Relaxed crystal structures

Li2CaTiO4 (I-42m), relaxed in r2SCAN:
{"group": "I-42m", "cell": {"a": 5.171, "c": 6.643}, "sites": [["Ti", "2a", 0, 0, 0], ["Ca", "2b", 0, 0, 0.5], ["Li", "4d", 0, 0.5, 0.25], ["O", "8i", 0.2079, 0.2079, 0.1515]]}

Na2TiO3 (Cmc21), relaxed in r2SCAN:
{"group": "Cmc2_1", "cell": {"a": 10.748, "b": 6.365, "c": 5.056}, "sites": [["Na", "8b", 0.1675, 0.3409, 0], ["Ti", "4a", 0, 0.1623, 0.5331], ["O", "8b", 0.1376, 0.3039, 0.4621], ["O", "4a", 0, 0.1156, 0.8996]]}

Ca2TiO4 (P21/c), relaxed in r2SCAN:
{"group": "P2_1/n", "cell": {"a": 5.756, "b": 6.976, "c": 9.513, "beta": 97.96}, "sites": [["Ca", "4e", 0.291, 0.3468, 0.561], ["Ca", "4e", 0.2949, 1.0049, 0.2922], ["Ti", "4e", 0.2144, 0.782, 0.5821], ["O", "4e", 0.2841, 0.0232, 0.543], ["O", "4e", 0.0069, 0.7626, 0.712], ["O", "4e", 0.4929, 0.6552, 0.6331], ["O", "4e", 0.1106, 0.6528, 0.4198]]}

HfTiO4 (I41/a), relaxed in r2SCAN:
{"group": "I4_1/a", "origin": 1, "cell": {"a": 4.944, "c": 10.421}, "sites": [["Ti", "4a", 0, 0, 0], ["Hf", "4b", 0, 0, 0.5], ["O", "16f", 0.2672, 0.1862, 0.0865]]}

HfTiO4 (C2/c), relaxed in r2SCAN:
{"group": "I2/a", "cell": {"a": 5.018, "b": 10.362, "c": 4.878, "beta": 96.75}, "sites": [["Ti", "4e", 0.25, 0.1509, 0], ["Hf", "4e", 0.25, 0.6199, 0], ["O", "8f", 0.0928, 0.0407, 0.7356], ["O", "8f", 0.5104, 0.2161, 0.7749]]}

Ca2TiO4 (Fd-3m), relaxed in r2SCAN:
{"group": "Fd-3m", "origin": 2, "cell": {"a": 9.09}, "sites": [["Ti", "8a", 0.125, 0.125, 0.125], ["Ca", "16d", 0.5, 0.5, 0.5], ["O", "32e", 0.2426, 0.2426, 0.2426]]}

CaMgTiO4 (Pnma), relaxed in r2SCAN:
{"group": "Pnma", "cell": {"a": 11.265, "b": 6.331, "c": 5.137}, "sites": [["Mg", "4a", 0, 0, 0], ["Ca", "4c", 0.2295, 0.25, 0.4913], ["Ti", "4c", 0.4218, 0.25, 0.928], ["O", "4c", 0.061, 0.25, 0.754], ["O", "4c", 0.4221, 0.25, 0.2855], ["O", "8d", 0.148, 0.5286, 0.2665]]}

Ca3MgTi2O8 (P21/c), relaxed in r2SCAN:
{"group": "P2_1/c", "cell": {"a": 6.571, "b": 5.247, "c": 11.295, "beta": 87.66}, "sites": [["Mg", "2a", 0, 0, 0], ["Ca", "2b", 0.5, 0, 0], ["Ca", "4e", 0.2456, 0.4903, 0.2254], ["Ti", "4e", 0.2308, 0.9315, 0.4116], ["O", "4e", 0.2284, 0.7332, 0.0538], ["O", "4e", 0.2313, 0.2815, 0.4155], ["O", "4e", 0.5466, 0.2883, 0.1605], ["O", "4e", 0.9767, 0.2576, 0.1529]]}

Be2TiO4 (R-3), relaxed in r2SCAN:
{"group": "R-3", "cell": {"a": 12.842, "c": 8.639}, "sites": [["Ti", "18f", 0.1907, 0.9777, 0.752], ["Be", "18f", 0.1929, 0.9857, 0.4161], ["Be", "18f", 0.1947, 0.9772, 0.0844], ["O", "18f", 0.2015, 0.1253, 0.7504], ["O", "18f", 0.3434, 1.0052, 0.7504], ["O", "18f", 0.1173, 0.8975, 0.9329], ["O", "18f", 0.1193, 0.9104, 0.5694]]}

Li2CaTiO4 (P3121), relaxed in r2SCAN:
{"group": "P3_121", "cell": {"a": 5.119, "c": 12.471}, "sites": [["Ti", "3a", 0.2437, 0, "1/3"], ["Ca", "3b", 0.4464, 0, "5/6"], ["Li", "6c", 0.9053, 0.3388, 0.412], ["O", "6c", 0.198, 0.3297, 0.32], ["O", "6c", 0.4815, 0.0696, 0.4497]]}

Li2CaTiO4 (Pmn21), relaxed in r2SCAN:
{"group": "Pmn2_1", "cell": {"a": 7.347, "b": 5.216, "c": 4.928}, "sites": [["Li", "4b", 0.25, 0.3163, 0], ["Ca", "2a", 0.5, 0.7657, 0.9819], ["Ti", "2a", 0, 0.8077, 0.0089], ["O", "4b", 0.2101, 0.6665, 0.8858], ["O", "2a", 0, 0.1548, 0.9512], ["O", "2a", 0.5, 0.212, 0.8785]]}

Li2CaTiO4 (Pnma), relaxed in r2SCAN:
{"group": "Pnma", "cell": {"a": 10.232, "b": 7.433, "c": 4.906}, "sites": [["Li", "8d", 0.1531, 0.499, 0.2902], ["Ca", "4c", 0.3725, 0.75, 0.2682], ["Ti", "4c", 0.4028, 0.25, 0.2905], ["O", "8d", 0.3315, 0.0409, 0.1714], ["O", "4c", 0.0798, 0.25, 0.2618], ["O", "4c", 0.1059, 0.75, 0.1629]]}
